Relaxed crystal structures

BeFe2O4 (Fd-3m), relaxed in r2SCAN+U:
{"group": "Fd-3m", "origin": 2, "cell": {"a": 8.062}, "sites": [["Be", "8a", 0.125, 0.125, 0.125], ["Fe", "16d", 0.5, 0.5, 0.5], ["O", "32e", 0.2488, 0.2488, 0.2488]]}

YFe4O6 (R-3m), relaxed in r2SCAN+U:
{"group": "R-3m", "cell": {"a": 6.378, "c": 13.642}, "sites": [["Fe", "3a", 0, 0, 0], ["Fe", "9d", 0.5, 0, 0.5], ["Y", "3b", 0, 0, 0.5], ["O", "18h", 0.1458, -0.1458, 0.0939]]}

CsFe3O4 (P-42c), relaxed in r2SCAN+U:
{"group": "P-42c", "cell": {"a": 5.624, "c": 10.62}, "sites": [["Fe", "2a", 0, 0, 0.25], ["Fe", "2b", 0.5, 0, 0.25], ["Fe", "2e", 0, 0, 0], ["Cs", "2f", 0.5, 0.5, 0], ["O", "8n", 0.25, 0.0143, 0.1186]]}

CsFe3O4 (I41/amd), relaxed in r2SCAN+U:
{"group": "I4_1/amd", "origin": 1, "cell": {"a": 5.698, "c": 21.343}, "sites": [["Fe", "4a", 0, 0, 0], ["Cs", "4b", 0, 0, 0.5], ["Fe", "8e", 0, 0, 0.1332], ["O", "16h", 0, 0.238, 0.0605]]}

CsFe3O4 (I-42d), relaxed in r2SCAN+U:
{"group": "I-42d", "cell": {"a": 5.658, "c": 21.286}, "sites": [["Fe", "4a", 0, 0, 0], ["Cs", "4b", 0, 0, 0.5], ["Fe", "8c", 0, 0, 0.1336], ["O", "16e", 0.0418, 0.2367, 0.0606]]}

Fe2ThO4 (I41/amd), relaxed in r2SCAN+U:
{"group": "I4_1/amd", "origin": 1, "cell": {"a": 5.558, "c": 12.162}, "sites": [["Th", "4b", 0, 0, 0.5], ["Fe", "8e", 0, 0, 0.1072], ["O", "16f", 0.2554, 0.25, 0.125]]}

KFe3O4 (I-42d), relaxed in r2SCAN+U:
{"group": "I-42d", "cell": {"a": 5.373, "c": 21.125}, "sites": [["Fe", "4a", 0, 0, 0], ["K", "4b", 0, 0, 0.5], ["Fe", "8c", 0, 0, 0.1344], ["O", "16e", 0.1001, 0.2351, 0.0605]]}

Fe2PdO4 (I41/amd), relaxed in r2SCAN+U:
{"group": "I4_1/amd", "origin": 2, "cell": {"a": 6.215, "c": 8.33}, "sites": [["Pd", "4a", 0, 0.75, 0.125], ["Fe", "8d", 0, 0, 0.5], ["O", "16h", 0, 0.4618, 0.2579]]}
